Relaxed structures from a DFT study of interstitial Ni at the C core of the basal 90° Shockley partial in SiC (P63mc)

They can include metastable forms and reference structures, such as a clean host or a free molecule. Learned potentials proposed many of the starting structures, and made any amorphous part.

The defect in the dipole's cell (C448NiSi448, charge -1, net moment 1 μB), relaxed in r2SCAN:
897
Lattice="19.5527 -20.1928 -1.5565 17.7566 20.1928 1.5522 0 0 12.3107" pbc="T T T"
C 17.577 -17.966 -0.019
Si 19.37 -17.343 -0.017
C 19.455 -15.449 -0.015
Si 15.941 -14.796 -0.013
Si 21.245 -14.824 -0.016
C 15.973 -12.906 -0.011
C 21.286 -12.92 -0.014
Si 14.209 -12.276 -0.009
Si 19.515 -12.288 -0.012
Si 24.856 -12.311 -0.018
C 14.209 -10.405 -0.007
C 19.524 -10.396 -0.009
C 24.869 -10.398 -0.012
Si 12.433 -9.793 -0.007
Si 17.746 -9.766 -0.007
Si 23.088 -9.756 -0.01
Si 28.436 -9.761 -0.012
C 12.419 -7.923 -0.01
C 17.726 -7.874 -0.003
C 23.08 -7.845 -0.006
C 28.445 -7.831 -0.006
Si 8.886 -7.344 -0.02
Si 14.176 -7.285 -0.003
Si 19.494 -7.241 -0.004
Si 24.862 -7.198 -0.005
Si 30.238 -7.206 -0.015
C 8.89 -5.495 -0.04
C 14.14 -5.412 0.003
C 19.443 -5.352 -0.001
C 24.833 -5.286 0
C 30.263 -5.288 -0.02
Si 10.646 -4.875 -0.004
Si 5.41 -4.81 -0.022
Si 15.88 -4.749 0.002
Si 21.206 -4.707 -0.004
Si 32.084 -4.69 -0.012
Si 26.622 -4.618 0.034
C 10.666 -3.043 0.005
C 5.479 -2.936 -0.027
C 15.786 -2.858 0.01
C 21.093 -2.811 -0.005
C 32.163 -2.784 -0.019
Si 13.996 -2.255 0.011
Si 3.775 -2.242 -0.012
Si 19.273 -2.198 0.002
Si 24.646 -2.116 0.016
Si 30.376 -2.108 -0.029
C 13.788 -0.366 0.029
C 3.917 -0.343 -0.016
C 19.066 -0.313 0.005
C 36.001 -0.305 -0.013
Si 17.25 0.31 0.021
C 26.567 -2.684 0.094
Ni 8.037 -0.379 0.098
Si 11.974 0.228 0.06
Si 27.171 0.537 0.373
C 8.102 -2.993 1.437
Si 25.082 0.535 1.407
C 20.228 -17.979 1.524
C 22.12 -15.464 1.523
C 16.807 -15.433 1.524
Si 23.922 -14.85 1.519
Si 18.586 -14.809 1.523
C 13.328 -12.885 1.53
C 18.625 -12.912 1.526
C 23.955 -12.936 1.523
Si 16.859 -12.282 1.527
Si 22.181 -12.295 1.525
C 11.553 -10.414 1.533
C 16.864 -10.4 1.53
C 22.194 -10.393 1.529
C 27.543 -10.407 1.526
Si 9.776 -9.807 1.531
Si 15.088 -9.778 1.533
Si 20.412 -9.762 1.53
Si 25.764 -9.754 1.528
C 9.77 -7.946 1.523
C 15.069 -7.897 1.535
C 20.396 -7.862 1.534
C 25.766 -7.831 1.532
Si 11.536 -7.33 1.533
Si 16.828 -7.257 1.536
Si 22.171 -7.226 1.533
Si 27.552 -7.188 1.537
C 11.52 -5.476 1.536
C 6.266 -5.448 1.518
C 16.78 -5.373 1.54
C 22.124 -5.331 1.536
C 27.56 -5.268 1.549
Si 8.04 -4.848 1.489
Si 13.248 -4.789 1.539
Si 18.532 -4.726 1.539
Si 23.896 -4.676 1.537
Si 29.387 -4.656 1.534
C 2.889 -2.867 1.533
C 18.421 -2.834 1.542
C 23.781 -2.782 1.539
C 29.456 -2.759 1.533
Si 6.389 -2.303 1.494
Si 11.402 -2.319 1.543
Si 21.944 -2.175 1.538
Si 33.117 -2.174 1.524
C 6.51 -0.468 1.482
C 1.327 -0.317 1.542
C 21.699 -0.293 1.536
C 33.356 -0.281 1.497
Si 3.136 0.298 1.546
Si 19.899 0.328 1.547
Si 35.157 0.335 1.518
Si 29.926 0.394 1.524
C 8.969 2.124 1.505
C 3.348 2.193 1.537
C 19.73 2.22 1.548
Si 5.18 2.797 1.531
Si 10.755 2.763 1.542
Si 21.472 2.865 1.545
Si 31.858 2.893 1.542
C 5.248 4.702 1.533
C 10.693 4.667 1.543
C 16.071 4.711 1.549
C 21.4 4.749 1.55
C 31.922 4.778 1.543
Si 7.06 5.3 1.519
Si 12.473 5.316 1.547
Si 17.84 5.354 1.548
C 7.081 7.228 1.533
C 12.448 7.229 1.546
C 17.802 7.25 1.547
C 28.428 7.32 1.547
Si 10.657 7.852 1.543
Si 16.016 7.869 1.547
Si 21.345 7.888 1.549
C 10.661 9.773 1.545
C 16.01 9.765 1.547
C 21.332 9.764 1.547
C 26.647 9.774 1.546
Si 14.233 10.402 1.547
Si 19.562 10.397 1.546
Si 24.871 10.385 1.546
C 14.254 12.309 1.548
C 19.574 12.286 1.545
C 24.87 12.25 1.54
Si 16.044 12.93 1.547
Si 21.351 12.9 1.542
C 16.097 14.824 1.547
C 21.388 14.779 1.54
Si 17.895 15.45 1.546
C 18.002 17.346 1.547
Si 16.255 17.993 1.546
C 13.181 -2.899 1.551
Si 16.616 -2.218 1.55
Si 27.664 -2.093 1.609
C 11.181 -0.426 1.579
C 16.397 -0.332 1.566
Si 9.389 0.23 1.559
Si 14.567 0.279 1.588
C 14.382 2.176 1.561
C 30.083 2.287 1.559
C 24.913 2.386 1.555
Si 16.154 2.819 1.554
Si 26.664 2.991 1.604
C 26.667 4.845 1.577
Si 23.15 5.404 1.555
Si 28.428 5.457 1.55
C 23.122 7.282 1.552
Si 26.654 7.915 1.553
C 28.156 -0.24 1.739
C 8.893 -5.484 3.045
Si 8.891 -2.4 3.008
Si 24.687 -2.12 3.048
C 8.832 -0.587 3.01
C 24.415 -0.237 3.004
C 30.818 -0.25 3.014
Si 5.847 0.24 3.043
Si 32.562 0.36 3.049
Si 7.943 2.733 3.022
C 17.572 -17.964 3.06
Si 19.366 -17.341 3.06
C 19.452 -15.447 3.062
Si 15.951 -14.782 3.065
Si 21.242 -14.822 3.06
C 15.979 -12.898 3.067
C 21.284 -12.919 3.063
Si 14.211 -12.278 3.071
Si 19.513 -12.288 3.065
Si 24.856 -12.308 3.06
C 14.211 -10.407 3.072
C 19.523 -10.396 3.069
C 24.869 -10.396 3.066
Si 12.435 -9.797 3.071
Si 17.745 -9.767 3.071
Si 23.087 -9.755 3.068
Si 28.436 -9.759 3.068
C 12.424 -7.932 3.07
C 17.725 -7.875 3.074
C 23.08 -7.844 3.071
C 28.445 -7.829 3.077
Si 8.889 -7.338 3.059
Si 14.177 -7.285 3.073
Si 19.493 -7.242 3.073
Si 24.862 -7.199 3.071
Si 30.238 -7.206 3.078
C 14.14 -5.409 3.076
C 19.441 -5.353 3.077
C 24.836 -5.289 3.072
C 30.265 -5.289 3.085
Si 10.645 -4.858 3.069
Si 5.427 -4.796 3.062
Si 15.879 -4.748 3.08
Si 21.204 -4.708 3.075
Si 32.09 -4.697 3.074
Si 26.625 -4.621 3.078
C 10.639 -2.995 3.087
C 5.519 -2.917 3.062
C 15.779 -2.855 3.088
C 21.086 -2.816 3.076
C 32.182 -2.803 3.076
C 26.575 -2.688 3.081
Si 13.984 -2.252 3.099
Si 3.806 -2.234 3.066
Si 19.269 -2.2 3.081
Si 30.414 -2.112 3.069
C 4 -0.34 3.078
C 19.052 -0.315 3.079
C 35.993 -0.302 3.069
Si 0.496 0.321 3.082
Si 17.25 0.309 3.092
Si 22.559 0.36 3.053
C 6.082 2.146 3.052
C 11.662 2.114 3.111
C 17.074 2.204 3.089
C 22.358 2.246 3.086
C 32.709 2.254 3.074
Si 2.488 2.829 3.08
Si 13.453 2.776 3.103
Si 18.828 2.843 3.085
Si 24.073 2.929 3.105
Si 34.485 2.87 3.071
Si 29.278 2.998 3.093
C 7.957 4.655 3.051
C 13.379 4.679 3.089
C 18.745 4.73 3.086
C 24.034 4.8 3.105
C 29.302 4.849 3.084
Si 9.762 5.282 3.078
Si 15.159 5.333 3.089
Si 20.503 5.374 3.087
Si 25.785 5.445 3.111
Si 31.072 5.435 3.082
C 9.762 7.212 3.083
C 15.125 7.238 3.087
C 20.466 7.262 3.087
C 25.773 7.31 3.096
Si 7.981 7.863 3.075
Si 13.336 7.861 3.087
Si 18.687 7.879 3.086
Si 23.997 7.905 3.09
Si 29.313 7.918 3.086
C 13.336 9.768 3.087
C 18.676 9.766 3.085
C 23.987 9.769 3.085
Si 11.557 10.419 3.085
Si 16.903 10.4 3.085
Si 22.216 10.394 3.084
C 11.571 12.344 3.087
C 16.922 12.298 3.085
C 22.223 12.274 3.081
Si 18.705 12.921 3.084
Si 23.999 12.878 3.078
Si 13.37 12.951 3.085
C 18.757 14.809 3.084
C 13.413 14.851 3.085
Si 20.545 15.433 3.082
Si 15.224 15.467 3.085
C 15.327 17.365 3.084
Si 18.912 17.98 3.088
C 13.707 -0.37 3.153
Si 11.819 0.204 3.205
C 27.528 2.376 3.15
Si 27.876 0.564 3.444
Si 8.384 0.228 4.514
Si 29.969 0.539 4.472
C 20.228 -17.977 4.595
Si 22.038 -17.359 4.594
C 22.118 -15.461 4.596
C 16.804 -15.434 4.602
Si 18.584 -14.809 4.602
Si 23.92 -14.847 4.592
C 13.325 -12.892 4.609
C 18.625 -12.912 4.604
C 23.954 -12.934 4.598
Si 16.859 -12.282 4.607
Si 22.18 -12.294 4.601
C 11.554 -10.414 4.611
C 16.863 -10.399 4.61
C 22.194 -10.392 4.606
C 27.542 -10.405 4.604
Si 9.777 -9.81 4.607
Si 15.087 -9.776 4.611
Si 20.412 -9.761 4.608
Si 25.763 -9.751 4.606
C 9.772 -7.95 4.598
C 15.068 -7.894 4.613
C 20.397 -7.86 4.611
C 25.764 -7.828 4.611
Si 11.537 -7.332 4.606
Si 16.828 -7.257 4.613
Si 22.173 -7.222 4.611
Si 27.547 -7.178 4.616
C 6.266 -5.46 4.599
C 11.523 -5.476 4.607
C 16.779 -5.373 4.618
C 22.131 -5.325 4.613
C 27.537 -5.243 4.628
Si 8.035 -4.872 4.588
Si 13.257 -4.802 4.62
Si 18.531 -4.727 4.617
Si 23.908 -4.669 4.61
Si 29.341 -4.605 4.61
C 8.082 -3.022 4.563
C 2.896 -2.861 4.607
C 13.201 -2.922 4.636
C 18.42 -2.835 4.62
C 23.815 -2.766 4.602
C 29.338 -2.631 4.605
Si 6.404 -2.289 4.602
Si 16.618 -2.219 4.626
Si 21.956 -2.173 4.607
Si 33.128 -2.175 4.606
C 1.359 -0.315 4.621
C 16.415 -0.332 4.633
C 21.7 -0.293 4.584
C 33.357 -0.282 4.603
Si 3.189 0.297 4.63
Si 19.898 0.328 4.606
Si 35.155 0.337 4.61
Si 25.122 0.386 4.603
C 8.796 2.102 4.568
C 3.369 2.192 4.619
C 14.404 2.179 4.635
C 19.725 2.22 4.622
C 24.96 2.284 4.636
C 30.141 2.389 4.621
Si 10.686 2.684 4.628
Si 5.207 2.78 4.612
Si 16.165 2.823 4.629
Si 21.466 2.865 4.622
Si 31.891 2.936 4.615
C 10.66 4.623 4.625
C 5.257 4.692 4.613
C 16.077 4.714 4.626
C 21.397 4.751 4.625
C 31.942 4.807 4.618
Si 7.064 5.304 4.601
Si 12.456 5.295 4.626
Si 17.844 5.356 4.625
Si 23.144 5.417 4.631
Si 28.428 5.447 4.634
C 7.081 7.231 4.612
C 12.44 7.218 4.624
C 17.803 7.252 4.625
C 23.118 7.29 4.628
C 28.429 7.313 4.627
Si 10.656 7.857 4.621
Si 16.018 7.87 4.624
Si 21.343 7.892 4.625
Si 26.654 7.914 4.631
C 10.661 9.776 4.623
C 16.011 9.766 4.624
C 21.332 9.768 4.623
C 26.647 9.772 4.623
Si 14.234 10.405 4.624
Si 19.562 10.4 4.623
Si 24.873 10.387 4.622
C 14.254 12.312 4.624
C 19.578 12.29 4.622
C 24.873 12.255 4.617
Si 16.045 12.931 4.623
Si 21.356 12.906 4.62
C 16.097 14.825 4.623
C 21.4 14.787 4.619
Si 17.896 15.452 4.623
C 18.002 17.349 4.625
Si 16.253 17.994 4.624
Si 11.429 -2.38 4.658
Si 27.383 -2.065 4.675
C 6.597 -0.387 4.66
Si 14.601 0.283 4.652
Si 26.67 2.972 4.678
C 26.665 4.832 4.652
C 26.897 -0.233 4.801
C 11.039 -0.549 4.886
C 9.517 -0.555 5.681
Si 8.985 -2.39 6.047
C 17.574 -17.965 6.133
Si 19.366 -17.341 6.133
C 19.453 -15.447 6.138
Si 15.941 -14.796 6.142
Si 21.243 -14.821 6.136
C 15.973 -12.907 6.145
C 21.284 -12.918 6.14
Si 14.209 -12.277 6.147
Si 19.514 -12.287 6.143
Si 24.853 -12.304 6.137
C 14.209 -10.406 6.149
C 19.524 -10.395 6.146
C 24.867 -10.393 6.143
Si 17.746 -9.766 6.148
Si 23.086 -9.754 6.145
Si 28.436 -9.759 6.144
C 23.079 -7.843 6.149
C 28.445 -7.83 6.15
Si 8.89 -7.355 6.137
Si 30.238 -7.205 6.141
C 8.899 -5.511 6.121
C 30.262 -5.288 6.136
Si 5.418 -4.808 6.133
Si 32.083 -4.69 6.143
C 5.497 -2.925 6.127
C 21.094 -2.811 6.149
C 32.162 -2.784 6.136
Si 30.375 -2.108 6.126
C 24.237 -0.262 6.107
C 36.007 -0.303 6.139
C 30.639 -0.217 6.078
Si 0.499 0.322 6.148
Si 22.494 0.35 6.134
Si 32.492 0.371 6.12
Si 7.953 2.743 6.127
C 7.956 4.663 6.145
Si 12.434 -9.795 6.151
C 12.42 -7.926 6.151
C 17.726 -7.874 6.151
Si 14.177 -7.285 6.154
Si 19.494 -7.241 6.151
Si 24.861 -7.197 6.15
C 14.141 -5.41 6.161
C 19.443 -5.352 6.153
C 24.833 -5.285 6.156
Si 10.654 -4.895 6.159
Si 15.882 -4.75 6.16
Si 21.207 -4.706 6.151
Si 26.622 -4.618 6.189
C 10.669 -3.067 6.18
C 15.788 -2.859 6.168
C 26.567 -2.684 6.249
Si 14.002 -2.256 6.177
Si 3.796 -2.237 6.151
Si 19.274 -2.198 6.155
Si 24.646 -2.116 6.171
C 13.803 -0.367 6.2
C 4.035 -0.342 6.197
C 19.068 -0.313 6.157
Si 5.899 0.245 6.24
Si 17.254 0.31 6.171
C 6.094 2.148 6.176
C 11.7 2.12 6.163
C 17.076 2.204 6.169
C 22.349 2.245 6.156
C 32.696 2.256 6.152
C 27.516 2.353 6.229
Si 13.473 2.792 6.166
Si 18.83 2.841 6.164
Si 24.068 2.934 6.158
Si 29.269 2.946 6.176
Si 34.479 2.868 6.151
C 13.388 4.689 6.165
C 18.746 4.729 6.164
C 24.031 4.802 6.163
C 29.295 4.818 6.17
Si 9.762 5.288 6.157
Si 15.164 5.338 6.163
Si 20.505 5.373 6.165
Si 25.785 5.442 6.184
Si 31.065 5.424 6.16
C 9.762 7.217 6.159
C 15.128 7.241 6.163
C 20.467 7.262 6.164
C 25.772 7.308 6.172
Si 7.98 7.868 6.153
Si 13.338 7.861 6.161
Si 18.687 7.88 6.163
Si 23.997 7.904 6.167
Si 29.313 7.918 6.164
C 13.337 9.767 6.161
C 18.676 9.766 6.162
C 23.987 9.769 6.162
Si 11.559 10.416 6.162
Si 16.903 10.4 6.162
Si 22.216 10.393 6.161
C 11.577 12.333 6.165
C 16.923 12.299 6.162
C 22.222 12.271 6.159
Si 13.372 12.949 6.165
Si 18.706 12.922 6.161
Si 23.998 12.871 6.156
C 13.419 14.848 6.167
C 18.759 14.811 6.16
Si 20.548 15.436 6.157
Si 15.227 15.466 6.163
C 15.333 17.363 6.163
Si 18.919 17.982 6.162
Si 12.005 0.22 6.259
Si 27.171 0.537 6.528
Si 9.445 0.215 7.409
Si 8.04 -4.866 7.642
C 8.088 -3.019 7.582
C 33.353 -0.281 7.649
Si 25.082 0.534 7.562
C 8.984 2.118 7.597
C 20.22 -17.977 7.673
Si 22.029 -17.356 7.672
C 22.116 -15.459 7.675
C 16.807 -15.433 7.679
Si 18.586 -14.809 7.678
Si 23.917 -14.843 7.671
C 13.329 -12.886 7.686
C 18.626 -12.912 7.681
C 23.954 -12.932 7.676
Si 16.859 -12.282 7.683
Si 22.18 -12.293 7.68
C 11.554 -10.416 7.69
C 16.864 -10.4 7.686
C 22.193 -10.392 7.684
C 27.543 -10.406 7.683
Si 9.777 -9.811 7.688
Si 15.088 -9.779 7.688
Si 20.411 -9.761 7.686
Si 25.763 -9.753 7.683
C 9.772 -7.951 7.68
C 15.07 -7.898 7.69
C 20.396 -7.862 7.689
C 25.765 -7.83 7.688
Si 11.536 -7.329 7.695
Si 16.829 -7.258 7.691
Si 22.171 -7.225 7.689
Si 27.552 -7.187 7.693
C 6.263 -5.456 7.674
C 11.519 -5.472 7.705
C 16.782 -5.374 7.696
C 22.124 -5.331 7.691
C 27.56 -5.267 7.705
Si 13.249 -4.791 7.701
Si 18.534 -4.727 7.694
Si 23.896 -4.676 7.693
Si 29.387 -4.656 7.689
C 2.884 -2.871 7.681
C 13.184 -2.9 7.716
C 18.426 -2.834 7.696
C 23.781 -2.782 7.695
C 29.456 -2.759 7.688
Si 6.378 -2.364 7.674
Si 11.408 -2.318 7.716
Si 16.625 -2.218 7.706
Si 21.945 -2.175 7.693
Si 33.116 -2.174 7.677
C 1.332 -0.316 7.689
C 16.417 -0.332 7.718
C 21.699 -0.293 7.69
Si 3.141 0.303 7.696
Si 14.602 0.285 7.746
Si 19.9 0.328 7.701
Si 35.153 0.336 7.666
Si 29.925 0.394 7.679
C 3.346 2.198 7.691
C 14.396 2.18 7.715
C 19.73 2.22 7.703
C 30.083 2.287 7.714
C 24.913 2.386 7.71
Si 5.178 2.8 7.688
Si 10.767 2.766 7.691
Si 16.162 2.823 7.709
Si 21.472 2.865 7.7
Si 31.858 2.893 7.697
C 5.246 4.705 7.688
C 10.696 4.67 7.698
C 16.075 4.714 7.704
C 21.4 4.749 7.704
C 26.667 4.845 7.732
C 31.922 4.778 7.698
Si 7.053 5.322 7.673
Si 12.476 5.32 7.703
Si 17.843 5.356 7.703
Si 23.15 5.404 7.71
Si 28.428 5.457 7.706
C 7.077 7.242 7.689
C 12.449 7.231 7.702
C 17.803 7.252 7.702
C 23.122 7.282 7.706
C 28.429 7.319 7.702
Si 10.658 7.857 7.699
Si 16.017 7.871 7.702
Si 21.346 7.889 7.703
Si 26.654 7.915 7.709
C 10.662 9.776 7.701
C 16.011 9.766 7.701
C 21.333 9.765 7.7
C 26.647 9.773 7.701
Si 14.233 10.403 7.702
Si 19.563 10.398 7.701
Si 24.871 10.384 7.7
C 24.871 12.249 7.695
C 14.255 12.309 7.703
C 19.576 12.288 7.7
Si 16.044 12.93 7.701
Si 21.354 12.902 7.697
C 16.098 14.824 7.701
C 21.395 14.782 7.695
Si 17.896 15.451 7.699
C 18.003 17.347 7.699
Si 16.257 17.994 7.699
Si 27.663 -2.093 7.764
C 6.704 -0.514 7.845
C 11.191 -0.422 7.798
Si 26.664 2.991 7.76
C 28.156 -0.24 7.895
C 8.185 -0.498 8.534
Si 7.945 2.746 9.136
C 17.571 -17.965 9.215
Si 19.364 -17.342 9.215
C 19.452 -15.448 9.217
Si 15.951 -14.783 9.22
Si 21.242 -14.822 9.216
C 15.98 -12.899 9.223
C 21.284 -12.919 9.219
Si 14.211 -12.279 9.226
Si 19.513 -12.288 9.221
Si 24.857 -12.312 9.216
C 14.211 -10.407 9.228
C 19.524 -10.396 9.225
C 24.87 -10.398 9.222
Si 12.435 -9.797 9.228
Si 17.745 -9.768 9.226
Si 23.088 -9.756 9.223
Si 28.436 -9.76 9.224
C 12.424 -7.931 9.228
C 17.726 -7.876 9.23
C 23.08 -7.845 9.227
C 28.445 -7.83 9.233
Si 8.888 -7.344 9.212
Si 14.179 -7.287 9.228
Si 19.493 -7.242 9.229
Si 24.862 -7.199 9.227
Si 30.238 -7.206 9.233
C 8.885 -5.494 9.194
C 14.145 -5.414 9.231
C 19.442 -5.353 9.233
C 24.836 -5.289 9.228
C 30.265 -5.289 9.24
Si 5.41 -4.822 9.219
Si 10.619 -4.83 9.223
Si 15.883 -4.749 9.235
Si 21.205 -4.709 9.231
Si 32.09 -4.697 9.229
Si 26.625 -4.621 9.234
C 5.483 -2.946 9.213
C 10.583 -2.948 9.234
C 15.791 -2.857 9.241
C 21.089 -2.816 9.231
C 32.182 -2.803 9.231
C 26.575 -2.688 9.236
Si 8.819 -2.297 9.156
Si 3.778 -2.25 9.22
Si 19.272 -2.2 9.237
Si 24.687 -2.12 9.203
Si 30.414 -2.112 9.224
C 3.953 -0.348 9.238
C 19.058 -0.316 9.235
C 35.98 -0.302 9.215
C 24.415 -0.238 9.16
C 30.818 -0.25 9.169
Si 0.476 0.322 9.223
Si 17.259 0.31 9.25
Si 22.558 0.36 9.209
Si 32.562 0.359 9.203
C 6.066 2.137 9.209
C 17.077 2.205 9.246
C 22.358 2.246 9.241
C 32.709 2.254 9.229
Si 18.83 2.843 9.241
Si 34.485 2.869 9.226
Si 29.278 2.997 9.249
C 7.952 4.661 9.189
C 13.386 4.687 9.244
C 18.746 4.731 9.241
C 29.302 4.849 9.24
Si 9.763 5.285 9.23
Si 15.163 5.337 9.244
Si 20.504 5.374 9.242
Si 31.072 5.434 9.238
C 9.761 7.214 9.236
C 15.127 7.241 9.242
C 20.467 7.262 9.241
Si 7.98 7.865 9.232
Si 13.337 7.862 9.242
Si 18.687 7.879 9.241
Si 23.997 7.904 9.245
Si 29.313 7.916 9.242
C 13.336 9.769 9.242
C 18.676 9.765 9.239
C 23.987 9.768 9.239
Si 11.557 10.42 9.241
Si 16.902 10.4 9.24
Si 22.216 10.392 9.239
C 11.571 12.344 9.243
C 16.921 12.297 9.24
C 22.221 12.27 9.236
Si 18.704 12.919 9.238
Si 23.997 12.871 9.233
Si 13.37 12.951 9.24
C 18.754 14.807 9.237
C 13.413 14.851 9.239
Si 20.542 15.428 9.234
Si 15.224 15.466 9.239
C 15.325 17.364 9.236
Si 18.909 17.979 9.237
Si 14.001 -2.252 9.254
C 13.758 -0.365 9.297
Si 5.754 0.237 9.26
C 11.685 2.124 9.254
C 27.528 2.376 9.306
Si 13.465 2.787 9.255
Si 24.073 2.929 9.26
C 24.033 4.8 9.26
Si 25.785 5.444 9.266
C 25.773 7.309 9.251
Si 11.904 0.216 9.351
Si 27.876 0.564 9.6
Si 8.364 0.247 10.267
Si 29.97 0.539 10.628
Si 23.92 -14.848 10.749
Si 8.011 -4.884 10.723
C 8.022 -3.055 10.672
C 21.7 -0.293 10.74
C 8.806 2.101 10.655
C 20.225 -17.979 10.752
Si 22.034 -17.36 10.752
C 22.118 -15.462 10.752
C 16.805 -15.436 10.759
Si 18.585 -14.81 10.758
C 13.325 -12.892 10.765
C 18.625 -12.914 10.76
C 23.955 -12.935 10.753
Si 16.86 -12.282 10.763
Si 22.181 -12.295 10.757
C 11.553 -10.414 10.766
C 16.864 -10.399 10.766
C 22.194 -10.393 10.762
C 27.542 -10.409 10.76
Si 9.776 -9.807 10.764
Si 15.088 -9.776 10.766
Si 20.413 -9.761 10.764
Si 25.764 -9.754 10.761
C 9.77 -7.946 10.754
C 15.069 -7.895 10.769
C 20.398 -7.86 10.767
C 25.764 -7.829 10.766
Si 11.532 -7.32 10.758
Si 16.829 -7.257 10.769
Si 22.174 -7.223 10.766
Si 27.547 -7.179 10.771
C 6.248 -5.48 10.754
C 11.515 -5.459 10.754
C 16.781 -5.374 10.773
C 22.131 -5.326 10.769
C 27.537 -5.244 10.783
Si 13.258 -4.802 10.77
Si 18.533 -4.727 10.772
Si 23.908 -4.669 10.766
Si 29.342 -4.605 10.766
C 2.877 -2.872 10.758
C 13.209 -2.932 10.777
C 18.423 -2.835 10.776
C 23.815 -2.766 10.758
C 29.338 -2.631 10.761
Si 11.441 -2.366 10.786
Si 6.361 -2.324 10.755
Si 16.623 -2.218 10.782
Si 21.956 -2.173 10.763
Si 33.127 -2.175 10.761
Si 27.383 -2.065 10.831
C 6.562 -0.421 10.802
C 1.309 -0.317 10.76
C 16.424 -0.332 10.79
C 33.356 -0.283 10.758
Si 3.107 0.303 10.765
Si 14.615 0.286 10.809
Si 19.899 0.327 10.764
Si 35.153 0.336 10.764
Si 25.122 0.386 10.759
C 3.346 2.195 10.763
C 14.405 2.182 10.791
C 19.725 2.22 10.779
C 24.96 2.284 10.792
C 30.142 2.389 10.777
Si 10.691 2.684 10.761
Si 5.185 2.797 10.759
Si 16.166 2.824 10.786
Si 21.465 2.865 10.778
Si 31.892 2.935 10.771
Si 26.67 2.972 10.834
C 10.66 4.624 10.773
C 5.25 4.7 10.761
C 16.078 4.715 10.782
C 21.397 4.75 10.781
C 26.665 4.832 10.808
C 31.942 4.807 10.774
Si 7.064 5.29 10.755
Si 12.456 5.297 10.779
Si 17.845 5.357 10.781
Si 23.143 5.417 10.787
Si 28.428 5.446 10.789
C 7.082 7.223 10.768
C 12.44 7.218 10.779
C 17.804 7.252 10.78
C 23.118 7.29 10.784
C 28.429 7.312 10.783
Si 10.655 7.854 10.777
Si 16.018 7.871 10.78
Si 21.343 7.891 10.781
Si 26.654 7.913 10.788
C 10.661 9.774 10.779
C 16.011 9.766 10.779
C 21.33 9.765 10.778
C 26.647 9.771 10.78
Si 14.233 10.405 10.779
Si 19.56 10.397 10.778
Si 24.872 10.384 10.777
C 24.871 12.249 10.772
C 14.254 12.312 10.779
C 19.573 12.285 10.777
Si 16.043 12.93 10.778
Si 21.349 12.897 10.775
C 16.095 14.824 10.777
C 21.387 14.775 10.772
Si 17.892 15.45 10.776
C 17.996 17.347 10.774
Si 16.248 17.994 10.775
C 11.111 -0.531 10.92
C 26.896 -0.233 10.957
C 9.587 -0.754 11.121
Si 8.979 -2.367 12.103
C 30.64 -0.217 12.234
C 24.237 -0.262 12.263
Si 0.488 0.32 12.309
Si 5.717 0.262 12.326
Si 22.494 0.35 12.29
Si 32.495 0.37 12.277
C 6.05 2.149 12.303
C 11.681 2.127 12.313
C 17.073 2.203 12.327
C 22.349 2.245 12.312
C 32.698 2.255 12.308
Si 7.942 2.671 12.268
Si 13.461 2.791 12.319
Si 18.828 2.84 12.321
Si 24.068 2.934 12.314
Si 29.27 2.946 12.332
Si 34.481 2.866 12.309
C 7.957 4.622 12.294
C 13.385 4.689 12.319
C 18.745 4.729 12.32
C 24.031 4.802 12.318
C 29.295 4.818 12.326
Si 9.758 5.274 12.309
Si 15.162 5.337 12.318
Si 20.504 5.373 12.321
Si 25.785 5.442 12.34
Si 31.065 5.424 12.315
C 9.76 7.208 12.314
C 15.128 7.24 12.318
C 20.467 7.261 12.32
C 25.772 7.308 12.328
Si 7.98 7.861 12.309
Si 13.338 7.86 12.316
Si 18.687 7.878 12.32
Si 23.997 7.904 12.323
Si 29.313 7.918 12.319
C 13.337 9.766 12.317
C 18.675 9.765 12.318
C 23.987 9.768 12.318
Si 11.559 10.414 12.318
Si 16.902 10.399 12.318
Si 22.213 10.389 12.317
C 11.577 12.332 12.321
C 16.92 12.297 12.318
C 22.216 12.263 12.314
Si 13.372 12.948 12.321
Si 18.702 12.918 12.316
Si 23.99 12.86 12.312
C 13.419 14.847 12.322
C 18.752 14.807 12.315
Si 20.539 15.428 12.312
Si 15.227 15.465 12.319
C 15.333 17.363 12.319
Si 18.902 17.978 12.314
C 27.516 2.353 12.385
